Relaxed structures: amorphous Si0.6Al0.4O0.72N0.72 on 4H-SiC

The learned potential PET-MAD made the insulator by melting and quenching. DFT then relaxed each cell, the stacks only partly.

A periodic stack with two interfaces, and hydrogen caps where the channel is cut (Al20C120H24N40O42Si150), relaxed in r2SCAN:
396
Lattice="9.2284 5.328 0 -9.2284 5.328 0 0 0 46.5474" pbc="T T T"
Si 1.575 2.584 0.029
Si -0.101 5.351 0.039
Si 6.192 5.352 0.019
Si -1.547 2.659 0.12
Si -3.091 5.321 0.07
Si 3.07 5.323 0.283
C 1.51 4.425 0.537
C 3.074 7.124 0.538
C -4.648 4.436 0.629
C 4.625 4.452 0.608
C 7.696 4.454 0.62
C -6.112 7.053 0.616
C -3.058 7.106 0.61
C -0.005 7.126 0.606
C 1.518 9.76 0.572
C 0.009 1.784 0.677
C -1.562 4.429 0.719
C 6.118 7.095 0.671
Si 0.002 1.771 2.531
Si -4.626 4.445 2.504
Si 1.528 4.432 2.53
Si 4.623 4.442 2.545
Si -6.138 7.074 2.498
Si -3.07 7.101 2.496
Si -0.01 7.12 2.497
Si 3.08 7.115 2.526
Si 6.144 7.103 2.533
Si -1.529 9.771 2.499
Si 1.529 9.77 2.482
Si -1.545 4.439 2.554
C -1.538 0.888 3.142
C 1.538 0.888 3.142
C -6.152 3.552 3.142
C -3.076 3.552 3.142
C 0 3.552 3.142
C 3.076 3.552 3.142
C 6.152 3.552 3.142
C -4.614 6.216 3.142
C -1.538 6.216 3.142
C 1.538 6.216 3.142
C 4.614 6.216 3.142
C 0 8.88 3.142
Si -1.538 0.888 5.036
Si 1.538 0.888 5.036
Si -6.152 3.552 5.036
Si -3.076 3.552 5.036
Si 0 3.552 5.036
Si 3.076 3.552 5.036
Si 6.152 3.552 5.036
Si -4.614 6.216 5.036
Si -1.538 6.216 5.036
Si 1.538 6.216 5.036
Si 4.614 6.216 5.036
Si 0 8.88 5.036
C -3.076 1.776 5.666
C 0 1.776 5.666
C 3.076 1.776 5.666
C -7.69 4.44 5.666
C -4.614 4.44 5.666
C -1.538 4.44 5.666
C 1.538 4.44 5.666
C 4.614 4.44 5.666
C 7.69 4.44 5.666
C -3.076 7.104 5.666
C 0 7.104 5.666
C 3.076 7.104 5.666
Si -3.076 1.776 7.554
Si 0 1.776 7.554
Si 3.076 1.776 7.554
Si -7.69 4.44 7.554
Si -4.614 4.44 7.554
Si -1.538 4.44 7.554
Si 1.538 4.44 7.554
Si 4.614 4.44 7.554
Si 7.69 4.44 7.554
Si -3.076 7.104 7.554
Si 0 7.104 7.554
Si 3.076 7.104 7.554
C 0 0 8.178
C -4.614 2.664 8.178
C -1.538 2.664 8.178
C 1.538 2.664 8.178
C 4.614 2.664 8.178
C -6.152 5.328 8.178
C -3.076 5.328 8.178
C 0 5.328 8.178
C 3.076 5.328 8.178
C 6.152 5.328 8.178
C -1.538 7.992 8.178
C 1.538 7.992 8.178
Si 0 0 10.071
Si -4.614 2.664 10.071
Si -1.538 2.664 10.071
Si 1.538 2.664 10.071
Si 4.614 2.664 10.071
Si -6.152 5.328 10.071
Si -3.076 5.328 10.071
Si 0 5.328 10.071
Si 3.076 5.328 10.071
Si 6.152 5.328 10.071
Si -1.538 7.992 10.071
Si 1.538 7.992 10.071
C -3.076 1.776 10.702
C 0 1.776 10.702
C 3.076 1.776 10.702
C -7.69 4.44 10.702
C -4.614 4.44 10.702
C -1.538 4.44 10.702
C 1.538 4.44 10.702
C 4.614 4.44 10.702
C 7.69 4.44 10.702
C -3.076 7.104 10.702
C 0 7.104 10.702
C 3.076 7.104 10.702
H -3.076 1.776 11.772
H 0 1.776 11.772
H 3.076 1.776 11.772
H -7.69 4.44 11.772
H -4.614 4.44 11.772
H -1.538 4.44 11.772
H 1.538 4.44 11.772
H 4.614 4.44 11.772
H 7.69 4.44 11.772
H -3.076 7.104 11.772
H 0 7.104 11.772
H 3.076 7.104 11.772
H -3.076 1.776 15.632
H 0 1.776 15.632
H 3.076 1.776 15.632
H -7.69 4.44 15.632
H -4.614 4.44 15.632
H -1.538 4.44 15.632
H 1.538 4.44 15.632
H 4.614 4.44 15.632
H 7.69 4.44 15.632
H -3.076 7.104 15.632
H 0 7.104 15.632
H 3.076 7.104 15.632
C -3.076 1.776 16.702
C 0 1.776 16.702
C 3.076 1.776 16.702
C -7.69 4.44 16.702
C -4.614 4.44 16.702
C -1.538 4.44 16.702
C 1.538 4.44 16.702
C 4.614 4.44 16.702
C 7.69 4.44 16.702
C -3.076 7.104 16.702
C 0 7.104 16.702
C 3.076 7.104 16.702
Si 0 0 17.333
Si -4.614 2.664 17.333
Si -1.538 2.664 17.333
Si 1.538 2.664 17.333
Si 4.614 2.664 17.333
Si -6.152 5.328 17.333
Si -3.076 5.328 17.333
Si 0 5.328 17.333
Si 3.076 5.328 17.333
Si 6.152 5.328 17.333
Si -1.538 7.992 17.333
Si 1.538 7.992 17.333
C 0 0 19.227
C -4.614 2.664 19.227
C -1.538 2.664 19.227
C 1.538 2.664 19.227
C 4.614 2.664 19.227
C -6.152 5.328 19.227
C -3.076 5.328 19.227
C 0 5.328 19.227
C 3.076 5.328 19.227
C 6.152 5.328 19.227
C -1.538 7.992 19.227
C 1.538 7.992 19.227
Si -3.076 1.776 19.85
Si 0 1.776 19.85
Si 3.076 1.776 19.85
Si -7.69 4.44 19.85
Si -4.614 4.44 19.85
Si -1.538 4.44 19.85
Si 1.538 4.44 19.85
Si 4.614 4.44 19.85
Si 7.69 4.44 19.85
Si -3.076 7.104 19.85
Si 0 7.104 19.85
Si 3.076 7.104 19.85
C -3.076 1.776 21.738
C 0 1.776 21.738
C 3.076 1.776 21.738
C -7.69 4.44 21.738
C -4.614 4.44 21.738
C -1.538 4.44 21.738
C 1.538 4.44 21.738
C 4.614 4.44 21.738
C 7.69 4.44 21.738
C -3.076 7.104 21.738
C 0 7.104 21.738
C 3.076 7.104 21.738
Si -1.538 0.888 22.369
Si 1.538 0.888 22.369
Si -6.152 3.552 22.369
Si -3.076 3.552 22.369
Si 0 3.552 22.369
Si 3.076 3.552 22.369
Si 6.152 3.552 22.369
Si -4.614 6.216 22.369
Si -1.538 6.216 22.369
Si 1.538 6.216 22.369
Si 4.614 6.216 22.369
Si 0 8.88 22.369
C -1.538 0.888 24.262
C 1.538 0.888 24.262
C -6.152 3.552 24.262
C -3.076 3.552 24.262
C 0 3.552 24.262
C 3.076 3.552 24.262
C 6.152 3.552 24.262
C -4.614 6.216 24.262
C -1.538 6.216 24.262
C 1.538 6.216 24.262
C 4.614 6.216 24.262
C 0 8.88 24.262
Si -0.001 1.776 24.878
Si 3.07 1.78 24.896
Si -7.677 4.444 24.913
Si -4.613 4.437 24.897
Si -1.543 4.434 24.886
Si 1.538 4.44 24.894
Si 4.607 4.436 24.872
Si -3.074 7.1 24.885
Si 0.01 7.113 24.888
Si 3.08 7.102 24.931
Si 6.158 7.099 24.907
Si -1.541 9.761 24.889
C 4.6 4.423 26.739
C 0.026 7.132 26.734
C 0.001 1.767 26.751
C 3.068 1.794 26.79
C -4.599 4.433 26.78
C -1.542 4.423 26.776
C 1.528 4.432 26.765
C -7.644 4.468 26.808
C -3.074 7.093 26.782
C 6.179 7.083 26.82
C -1.551 9.757 26.77
C 3.114 7.092 26.854
Si 0 0.003 27.347
Si 0.006 5.361 27.346
Si -4.614 7.988 27.329
Si -1.498 2.644 27.386
Si 1.504 2.653 27.449
Si -3.069 5.315 27.39
Si 3.055 5.291 27.437
Si 6.125 5.287 27.39
Si -6.089 5.365 27.445
Si -1.518 7.983 27.406
Si -4.572 2.671 27.468
Si 1.584 8.005 27.485
O 5.844 5.103 29.009
O 9.106 5.3 28.965
N -0.083 5.404 29.038
O -1.452 2.656 29.141
N 1.281 2.709 29.135
O -4.326 2.812 29.07
O -5.715 5.607 29.051
N -1.444 7.891 29.139
O -4.557 8.008 29.083
N 1.53 8.174 29.15
N 3.055 4.998 29.154
N -2.988 5.42 29.215
Si 4.542 4.378 29.705
Si -1.414 6.253 29.668
Al -0.041 9.022 29.654
Al 1.334 4.533 29.838
Si -4.507 6.309 29.924
Al -2.962 3.406 29.978
Si -0.007 2.3 30.14
Al 2.024 7.918 30.834
O 0.264 3.698 31.114
O 4.661 4.416 31.261
O -1.409 6.118 31.276
O 0.569 9.171 31.343
N -0.382 1.203 31.388
N -4.499 6.408 31.509
N -2.76 2.771 31.648
N 1.31 6.484 31.736
O 3.336 8.366 31.956
Si 0.18 10.481 32.308
Si -0.309 6.48 32.39
Si -1.884 1.429 32.473
Al -4.266 2.691 32.655
Al 0.379 3.429 32.851
Al 4.732 4.841 32.917
N 7.811 5.003 32.958
O 1.84 2.549 33.143
Al -4.196 6.939 33.138
O 5.616 6.395 33.19
O 5.628 3.332 33.448
Si 1.846 6.063 33.366
O 3.136 5.14 33.522
N -7.735 5.181 33.454
Al 2.531 8.967 33.518
O -0.969 2.421 33.618
N 0.226 5.209 33.589
N -1.088 7.446 33.566
Si -1.928 8.92 33.8
O -4.916 3.702 34.136
Si 2.084 1.344 34.2
O -3.07 5.654 34.2
O 1.985 7.454 34.191
N -5.456 6.377 34.513
Al -1.261 5.812 34.691
Si -4.447 5.094 34.906
Al -0.637 2.49 35.374
O -2.041 9.178 35.391
N 1.214 1.968 35.614
O -1.232 4.159 35.681
O -1.574 1.444 36.307
O -1.686 6.461 36.406
O -4.074 4.625 36.529
Al -2.072 8.129 36.717
Al -2.053 4.844 37.051
Si 1.63 2.007 37.235
Al 8.084 5.661 37.459
O 1.53 6.864 37.724
O -1.041 9.19 37.789
O 0.696 0.601 37.886
N 3.244 2.071 37.852
O 0.746 3.133 38.024
N -6.589 3.997 38.05
Si -4.909 4.004 37.951
N -3.344 8.296 38.056
N 3.878 5.021 38.223
Si 4.265 3.361 38.266
N -4.164 2.537 38.429
N -1.639 4.168 38.692
Al 2.173 5.547 38.658
N 6.7 5.647 38.788
Si 1.858 7.963 38.827
Si 5.061 6.181 38.865
Si -7.656 5.004 38.968
Si -2.264 9.253 38.975
N -4.227 4.978 39.208
Si -0.075 3.808 39.284
Si -3.087 3.617 39.442
Al -5.307 6.491 39.484
O 0.84 5.069 39.607
N 0.833 8.964 39.707
O 2.674 6.934 39.911
O 4.283 2.949 40.105
N -7 6.102 40.067
N -1.911 9.155 40.596
O -0.264 0.368 40.687
N -2.636 2.604 40.663
N 4.908 5.8 40.69
Al 6.865 5.967 40.839
N 0.118 2.948 40.884
Si -0.289 9.333 40.948
Si 0.989 1.361 41.06
Si 4.444 4.176 41.294
Si 3.318 6.482 41.454
N 2.902 4.768 41.745
Si -1.53 2.84 41.86
Al 1.585 3.572 42.196
O 0.219 9.133 42.448
O 5.384 3.714 42.501
N 3.114 7.745 42.516
N -1.756 1.28 42.587
N 1.623 1.648 42.576
O -0.378 6.494 42.695
N -1.974 4.154 42.91
O 0.638 4.142 43.442
Si -0.6 5.12 43.471
Al -0.092 7.924 43.643
Si 3.113 8.594 43.933
Si 1.555 0.919 44.092
Al 6.083 3.521 44.053
Si -1.523 1.031 44.2
Si -2.947 3.643 44.27
N -6.444 5.024 44.594
N -4.553 2.911 44.733
N -1.556 8.185 44.725
N -0.026 0.33 44.76
O 1.589 7.948 44.787
O 6.395 5.338 44.856
O 1.764 2.279 45.01
N -1.785 2.552 44.99
O 4.751 2.862 44.957
O -3.087 5.108 45.004
O -0.488 5.542 45.051
Si -6.171 5.258 46.385
Si -1.544 8.019 46.414
Si -0.01 0.036 46.495
Si -4.576 2.699 46.482
Si -4.601 7.968 46.533
Si 1.497 7.992 46.493

A periodic stack with two interfaces, and hydrogen caps where the channel is cut (Al20C120H24N40O42Si150), relaxed in r2SCAN:
396
Lattice="9.2284 5.328 0 -9.2284 5.328 0 0 0 45.9957" pbc="T T T"
Si -3.056 5.331 0.043
Si -4.566 7.954 0.05
Si -1.5 8.003 0.01
Si 6.179 5.295 0.075
Si -0.008 10.637 0.099
C -1.51 4.407 0.525
C -3.062 1.773 0.601
C 0.003 1.78 0.59
C -7.656 4.448 0.594
C 1.582 4.416 0.613
C -4.6 4.45 0.643
C -6.137 7.09 0.63
C 0.036 7.078 0.552
C 3.098 7.097 0.612
C 4.621 4.421 0.651
C -3.021 7.097 0.669
C -1.516 9.748 0.736
Si -3.071 1.778 2.499
Si -0.004 1.781 2.499
Si -7.678 4.441 2.503
Si -4.618 4.444 2.517
Si -1.532 4.429 2.478
Si 1.55 4.434 2.506
Si 4.611 4.436 2.526
Si -6.153 7.097 2.515
Si -3.063 7.106 2.531
Si 0.008 7.097 2.485
Si 3.079 7.098 2.502
Si -1.537 9.761 2.561
C -1.538 0.888 3.142
C 1.538 0.888 3.142
C -6.152 3.552 3.142
C -3.076 3.552 3.142
C 0 3.552 3.142
C 3.076 3.552 3.142
C 6.152 3.552 3.142
C -4.614 6.216 3.142
C -1.538 6.216 3.142
C 1.538 6.216 3.142
C 4.614 6.216 3.142
C 0 8.88 3.142
Si -1.538 0.888 5.036
Si 1.538 0.888 5.036
Si -6.152 3.552 5.036
Si -3.076 3.552 5.036
Si 0 3.552 5.036
Si 3.076 3.552 5.036
Si 6.152 3.552 5.036
Si -4.614 6.216 5.036
Si -1.538 6.216 5.036
Si 1.538 6.216 5.036
Si 4.614 6.216 5.036
Si 0 8.88 5.036
C -3.076 1.776 5.666
C 0 1.776 5.666
C 3.076 1.776 5.666
C -7.69 4.44 5.666
C -4.614 4.44 5.666
C -1.538 4.44 5.666
C 1.538 4.44 5.666
C 4.614 4.44 5.666
C 7.69 4.44 5.666
C -3.076 7.104 5.666
C 0 7.104 5.666
C 3.076 7.104 5.666
Si -3.076 1.776 7.554
Si 0 1.776 7.554
Si 3.076 1.776 7.554
Si -7.69 4.44 7.554
Si -4.614 4.44 7.554
Si -1.538 4.44 7.554
Si 1.538 4.44 7.554
Si 4.614 4.44 7.554
Si 7.69 4.44 7.554
Si -3.076 7.104 7.554
Si 0 7.104 7.554
Si 3.076 7.104 7.554
C 0 0 8.178
C -4.614 2.664 8.178
C -1.538 2.664 8.178
C 1.538 2.664 8.178
C 4.614 2.664 8.178
C -6.152 5.328 8.178
C -3.076 5.328 8.178
C 0 5.328 8.178
C 3.076 5.328 8.178
C 6.152 5.328 8.178
C -1.538 7.992 8.178
C 1.538 7.992 8.178
Si 0 0 10.071
Si -4.614 2.664 10.071
Si -1.538 2.664 10.071
Si 1.538 2.664 10.071
Si 4.614 2.664 10.071
Si -6.152 5.328 10.071
Si -3.076 5.328 10.071
Si 0 5.328 10.071
Si 3.076 5.328 10.071
Si 6.152 5.328 10.071
Si -1.538 7.992 10.071
Si 1.538 7.992 10.071
C -3.076 1.776 10.702
C 0 1.776 10.702
C 3.076 1.776 10.702
C -7.69 4.44 10.702
C -4.614 4.44 10.702
C -1.538 4.44 10.702
C 1.538 4.44 10.702
C 4.614 4.44 10.702
C 7.69 4.44 10.702
C -3.076 7.104 10.702
C 0 7.104 10.702
C 3.076 7.104 10.702
H -3.076 1.776 11.772
H 0 1.776 11.772
H 3.076 1.776 11.772
H -7.69 4.44 11.772
H -4.614 4.44 11.772
H -1.538 4.44 11.772
H 1.538 4.44 11.772
H 4.614 4.44 11.772
H 7.69 4.44 11.772
H -3.076 7.104 11.772
H 0 7.104 11.772
H 3.076 7.104 11.772
H -3.076 1.776 15.632
H 0 1.776 15.632
H 3.076 1.776 15.632
H -7.69 4.44 15.632
H -4.614 4.44 15.632
H -1.538 4.44 15.632
H 1.538 4.44 15.632
H 4.614 4.44 15.632
H 7.69 4.44 15.632
H -3.076 7.104 15.632
H 0 7.104 15.632
H 3.076 7.104 15.632
C -3.076 1.776 16.702
C 0 1.776 16.702
C 3.076 1.776 16.702
C -7.69 4.44 16.702
C -4.614 4.44 16.702
C -1.538 4.44 16.702
C 1.538 4.44 16.702
C 4.614 4.44 16.702
C 7.69 4.44 16.702
C -3.076 7.104 16.702
C 0 7.104 16.702
C 3.076 7.104 16.702
Si 0 0 17.333
Si -4.614 2.664 17.333
Si -1.538 2.664 17.333
Si 1.538 2.664 17.333
Si 4.614 2.664 17.333
Si -6.152 5.328 17.333
Si -3.076 5.328 17.333
Si 0 5.328 17.333
Si 3.076 5.328 17.333
Si 6.152 5.328 17.333
Si -1.538 7.992 17.333
Si 1.538 7.992 17.333
C 0 0 19.227
C -4.614 2.664 19.227
C -1.538 2.664 19.227
C 1.538 2.664 19.227
C 4.614 2.664 19.227
C -6.152 5.328 19.227
C -3.076 5.328 19.227
C 0 5.328 19.227
C 3.076 5.328 19.227
C 6.152 5.328 19.227
C -1.538 7.992 19.227
C 1.538 7.992 19.227
Si -3.076 1.776 19.85
Si 0 1.776 19.85
Si 3.076 1.776 19.85
Si -7.69 4.44 19.85
Si -4.614 4.44 19.85
Si -1.538 4.44 19.85
Si 1.538 4.44 19.85
Si 4.614 4.44 19.85
Si 7.69 4.44 19.85
Si -3.076 7.104 19.85
Si 0 7.104 19.85
Si 3.076 7.104 19.85
C -3.076 1.776 21.738
C 0 1.776 21.738
C 3.076 1.776 21.738
C -7.69 4.44 21.738
C -4.614 4.44 21.738
C -1.538 4.44 21.738
C 1.538 4.44 21.738
C 4.614 4.44 21.738
C 7.69 4.44 21.738
C -3.076 7.104 21.738
C 0 7.104 21.738
C 3.076 7.104 21.738
Si -1.538 0.888 22.369
Si 1.538 0.888 22.369
Si -6.152 3.552 22.369
Si -3.076 3.552 22.369
Si 0 3.552 22.369
Si 3.076 3.552 22.369
Si 6.152 3.552 22.369
Si -4.614 6.216 22.369
Si -1.538 6.216 22.369
Si 1.538 6.216 22.369
Si 4.614 6.216 22.369
Si 0 8.88 22.369
C -1.538 0.888 24.262
C 1.538 0.888 24.262
C -6.152 3.552 24.262
C -3.076 3.552 24.262
C 0 3.552 24.262
C 3.076 3.552 24.262
C 6.152 3.552 24.262
C -4.614 6.216 24.262
C -1.538 6.216 24.262
C 1.538 6.216 24.262
C 4.614 6.216 24.262
C 0 8.88 24.262
Si -3.076 1.778 24.913
Si 0.003 1.768 24.902
Si 3.066 1.773 24.88
Si -4.621 4.432 24.884
Si -1.548 4.435 24.878
Si 1.543 4.434 24.872
Si 4.603 4.455 24.89
Si 7.688 4.456 24.916
Si -3.075 7.108 24.882
Si -0.002 7.097 24.875
Si 3.072 7.11 24.902
Si 1.541 9.762 24.901
C 1.525 4.43 26.736
C -3.081 1.791 26.808
C 0.005 1.769 26.809
C 3.049 1.761 26.764
C -4.639 4.433 26.772
C -1.584 4.428 26.768
C 4.563 4.49 26.757
C 7.673 4.481 26.848
C -3.089 7.123 26.799
C -0.028 7.084 26.757
C 3.047 7.133 26.792
C 1.534 9.758 26.804
Si -3.12 5.315 27.349
Si -0.035 5.279 27.343
Si -1.535 8.022 27.327
Si -1.539 2.654 27.412
Si 1.547 2.669 27.403
Si 4.55 2.723 27.359
Si -6.153 5.319 27.391
Si 3.007 5.38 27.406
Si 1.496 7.977 27.438
Si -9.201 5.335 27.495
Si 6.077 5.366 27.491
Si 4.597 7.992 27.487
O -1.266 2.758 29.049
N 4.535 2.76 29.026
O -3.316 5.438 29.017
N 0.072 5.086 29.054
O -6.09 5.326 29.112
O 5.848 5.494 29.086
O -1.549 8.096 29.058
N -4.658 2.707 29.183
N 1.554 2.684 29.236
N -8.967 5.189 29.233
N 2.831 5.5 29.178
N 1.153 7.813 29.173
Al -3.202 7.246 29.527
Si 0.035 3.495 29.714
Si 1.246 6.16 29.799
Si -0.054 8.922 29.792
Al 3.309 3.744 29.911
Al -4.653 4.362 29.897
Al -7.449 6.223 29.996
Al 4.579 6.337 30.016
O -3.412 6.876 31.125
O 4.08 4.685 31.181
O -0.051 3.381 31.357
N 0.706 6.068 31.371
N -0.281 8.876 31.465
N -6.718 6.599 31.7
N -4.803 4.227 31.765
O 5.165 6.861 31.778
O 7.772 6.01 32.006
Si 0.06 7.352 32.221
Al -0.972 2.255 32.508
Al -0.8 4.92 32.469
Al 5.152 5.117 32.464
Si -3.8 3.032 32.573
Si -5.48 5.556 32.584
Si -2.92 7.338 32.563
Si -1.253 9.836 32.582
N -2.198 3.561 32.742
N 6.421 3.761 32.7
N -1.402 6.642 32.831
Si 1.883 1.504 33.334
N -4.315 6.631 33.444
N 1.074 7.745 33.534
N -6.791 5.228 33.793
N 0.325 2.02 33.969
O 0.378 4.977 33.974
O -4.355 2.52 34.116
O 2.655 2.855 34.065
O 4.447 5.03 34.111
N -0.364 10.061 34.068
Si 1.225 9.326 34.187
Al 4.432 3.205 34.473
Si 0.824 6.489 34.703
Al 1.151 3.6 34.825
Al 3.917 6.504 35.038
Si -0.515 0.824 35.081
Al -3.709 6.221 35.176
O -1.905 1.597 35.347
O 2.266 6.125 35.273
Al -3.243 2.763 35.634
O 1.486 8.859 35.714
O -0.352 6.822 35.777
N -3.827 7.885 35.797
N -3.216 4.626 35.907
O 0.297 0.389 36.46
O 1.285 3.842 36.481
N 4.57 7.182 36.678
Si 1 9.636 37.043
O -5.68 6.976 37.387
Si -0.622 6.982 37.385
Si -2.929 5 37.541
Al -4.279 8.119 37.591
O 5.159 4.566 37.695
O -0.282 8.709 37.687
N -2.315 6.655 37.845
N -6.801 4.357 37.931
Si 1.398 4.583 37.944
Al -5.318 3.163 38.004
Si 4.36 5.918 38.019
O 2.824 5.351 38.069
O -2.032 3.861 38.228
N 0.191 5.801 38.218
O -4.432 4.816 38.325
Si -5.932 5.767 38.402
N 0.817 3.491 39.152
Al -0.713 4.499 39.195
N 4.436 7.162 39.258
Al -1.076 9.654 39.419
Si -2.471 7.076 39.557
N -4.055 7.59 39.654
Al 1.045 1.844 39.839
O 6.592 5.069 39.827
N 0.129 0.215 39.903
N -6.433 6.397 39.889
O -1.269 8.02 39.971
O -2.075 5.549 40.263
O -4.216 3.895 40.841
Si -5.18 7.024 40.832
Si 4.678 7.645 40.859
Si -3.117 4.931 41.41
Si 6.264 5.319 41.362
Si -0.111 0.443 41.569
O 6.18 7.055 41.639
N -0.306 2.127 41.724
N 4.721 4.853 41.96
N -4.068 6.194 41.994
N 3.409 7.381 41.996
O 3.064 2.225 42.112
O 1.877 4.887 42.129
N 7.74 4.848 42.181
O -2.104 4.128 42.338
O -7.934 5.529 42.43
Si 3.291 5.729 42.389
Si -1.632 2.606 42.571
Si 2.177 1.342 43.192
Al 3.147 8.551 43.455
Al 4.806 4.199 43.695
Si 1.609 4.329 43.655
Si -4.374 6.304 43.673
Si 7.715 4.473 43.837
N -5.96 5.501 44.101
O -1.638 2.469 44.207
N 1.599 2.664 44.195
N 3.142 5.127 44.188
O 0.321 5.087 44.319
N -4.487 7.851 44.335
O 1.728 8.103 44.327
O -4.673 2.824 44.386
N 6.232 5.075 44.398
O -3.204 5.454 44.416
O -1.411 8.236 44.365
O 9.003 5.245 44.483
Si -1.55 2.611 45.859
Si -6.113 5.345 45.949
Si 0.058 5.285 45.949
Si 1.577 7.999 45.937
Si 1.561 2.629 45.97
Si -4.593 2.681 45.99
Si 3.123 5.331 45.986
